Relaxed structures from a DFT study of the aqueous equilibrium [Ni(H2O)6]²⁺ + C2H4NO2⁻ ⇌ [Ni(C2H4NO2)(H2O)4]⁺ + 2 H2O; ligand, in any protonation state: acetohydroxamate

They can include metastable forms and fragments. Learned potentials proposed many of the starting structures.

A dissolved species (2 C, 12 H, 1 N, 1 Ni and 6 O atoms, charge +1, triplet), relaxed in B3LYP-D4 in a continuum of water:
22
pbc="F F F"
Ni -0.197 -0.457 -0.816
C 0.99 1.345 2.812
C 0.442 0.912 1.488
O 0.76 -0.213 0.973
N -0.387 1.714 0.844
O -0.916 1.372 -0.362
H 0.709 0.605 3.577
H 0.616 2.335 3.109
H 2.089 1.372 2.756
O -1.861 -1.418 0.094
O -1.228 -0.629 -2.642
O 1.409 0.378 -1.927
O 0.676 -2.342 -1.164
H -1.602 -1.957 0.86
H 2.275 0.029 -1.661
H -2.19 -0.52 -2.56
H 0.944 -2.799 -0.351
H 0.089 -2.964 -1.623
H -0.665 2.62 1.222
H 1.468 1.337 -1.783
H -2.47 -0.751 0.453
H -0.951 0.031 -3.298

A dissolved species (2 C, 14 H, 1 N, 1 Ni and 7 O atoms, charge +1, triplet), relaxed in B3LYP-D4 in a continuum of water:
25
pbc="F F F"
Ni 0.625 0.531 0.759
C -1.093 -2.273 -2.201
C -0.999 -1.006 -1.396
O -0.035 -0.86 -0.583
N -1.947 -0.101 -1.592
O -2.031 1.095 -0.958
H -1.964 -2.285 -2.869
H -0.175 -2.385 -2.798
H -1.152 -3.129 -1.511
O -1.297 0.877 1.496
O 0.895 -1.041 2.131
O 1.389 1.898 2.158
O 0.342 2.048 -0.643
O 2.605 0.262 0.088
H 0.311 2.933 -0.246
H 0.781 -1.906 1.705
H 0.841 1.965 2.957
H 2.764 -0.639 -0.238
H -1.653 0.103 1.959
H -0.61 1.824 -0.915
H 2.282 1.687 2.476
H -1.786 0.93 0.609
H -2.687 -0.297 -2.268
H 1.775 -1.071 2.54
H 2.817 0.841 -0.662

A dissolved species (2 C, 10 H, 1 N, 1 Ni and 5 O atoms, charge +1, triplet), relaxed in B3LYP-D4 in a continuum of water:
19
pbc="F F F"
Ni -0.354 -0.213 0.902
C 0.976 1.408 -2.735
C 0.719 0.921 -1.346
O -0.421 0.46 -0.996
N 1.687 0.964 -0.448
O 1.46 0.546 0.824
H 2.007 1.767 -2.859
H 0.785 0.589 -3.446
H 0.274 2.224 -2.965
O -0.237 -0.599 2.936
O -0.129 -2.21 0.452
O -2.412 -0.221 1.087
H -0.89 -0.132 3.483
H -0.624 -2.808 1.036
H -2.883 -0.246 0.238
H 2.62 1.32 -0.655
H -2.788 -0.947 1.613
H 0.626 -0.388 3.328
H -0.415 -2.435 -0.449

A dissolved species (2 C, 12 H, 1 N, 1 Ni and 6 O atoms, charge +1, triplet), relaxed in B3LYP-D4 in a continuum of water:
22
pbc="F F F"
Ni 0.704 -0.127 -0.531
C -2.6 0.989 1.853
C -1.498 0.363 1.055
O -0.638 1.075 0.436
N -1.418 -0.954 0.996
O -0.433 -1.576 0.292
H -3.249 0.235 2.319
H -3.202 1.632 1.193
H -2.161 1.627 2.635
O 1.757 1.5 -1.354
O 2.049 -1.438 -1.485
O 2.004 -0.097 1.15
O -0.442 -0.152 -2.32
H -2.084 -1.558 1.477
H 2.665 1.281 -1.619
H 1.845 2.254 -0.748
H 2.285 -2.213 -0.949
H 1.694 -1.8 -2.313
H 2.943 -0.204 0.927
H 1.801 -0.833 1.75
H -1.22 -0.724 -2.214
H -0.801 0.721 -2.549

A dissolved species (2 C, 12 H, 1 N, 1 Ni and 6 O atoms, charge +1, triplet), relaxed in B3LYP-D4 in a continuum of water:
22
pbc="F F F"
Ni -0.198 -0.45 -0.817
C 0.989 1.353 2.811
C 0.439 0.918 1.488
O 0.759 -0.205 0.972
N -0.395 1.717 0.847
O -0.927 1.374 -0.357
H 0.713 0.613 3.577
H 0.613 2.342 3.108
H 2.088 1.383 2.752
O -1.86 -1.413 0.092
O -1.227 -0.624 -2.645
O 1.402 0.395 -1.927
O 0.679 -2.332 -1.168
H -1.597 -2.062 0.765
H 2.269 0.029 -1.684
H -2.192 -0.552 -2.559
H 0.93 -2.798 -0.354
H 0.101 -2.948 -1.645
H -0.677 2.621 1.227
H 1.474 1.349 -1.76
H -2.406 -0.766 0.568
H -0.976 0.058 -3.29

A dissolved species with 12 outer waters (2 C, 36 H, 1 N, 1 Ni and 18 O atoms, charge +1, triplet), relaxed in B3LYP-D4 in a continuum of water:
58
pbc="F F F"
Ni 0.624 -0.823 -0.097
C 1.84 0.868 3.629
C 1.243 0.466 2.319
O 1.577 -0.617 1.738
N 0.352 1.259 1.754
O -0.233 0.913 0.57
H 1.63 0.084 4.373
H 1.441 1.827 3.985
H 2.933 0.943 3.517
O -0.928 -2.002 0.735
O -0.465 -0.928 -1.887
O 2.196 0.262 -0.975
O 1.658 -2.606 -0.569
H -0.653 -2.622 1.459
H 2.67 -0.273 -1.652
H -1.427 -0.728 -1.755
H 2.002 -3.02 0.255
H 1.034 -3.235 -1.007
H 0.024 2.143 2.159
H 1.97 1.121 -1.404
H -1.646 -1.45 1.099
H -0.171 -0.308 -2.602
O 1.528 2.625 -2.204
H 2.14 3.36 -2.356
H 0.748 2.988 -1.707
O -0.738 3.114 -0.819
H -1.389 2.856 -1.515
H -0.546 2.259 -0.342
O -0.211 -3.69 -2.2
H -0.437 -2.733 -2.238
H -0.984 -4.112 -1.795
O 0.12 0.925 -3.789
H 0.749 1.572 -3.389
H 0.469 0.706 -4.666
O -3.652 2.406 2.461
H -2.833 2.933 2.297
H -3.7 2.31 3.425
O -3.071 -0.232 -1.516
H -3.11 -0.087 -0.531
H -3.783 -0.85 -1.735
O -2.311 2.078 -2.875
H -2.696 1.293 -2.425
H -1.529 1.713 -3.341
O -1.299 3.719 1.842
H -1.197 3.717 0.862
H -1.192 4.642 2.117
O 2.481 -3.123 2.004
H 3.344 -3.349 2.382
H 2.358 -2.152 2.124
O -0.109 -3.728 2.663
H -0.348 -4.641 2.441
H 0.864 -3.672 2.52
O -2.724 0.178 1.098
H -1.812 0.537 0.916
H -3.164 0.886 1.624
O 3.288 -1.672 -2.594
H 4.235 -1.847 -2.482
H 2.841 -2.206 -1.898
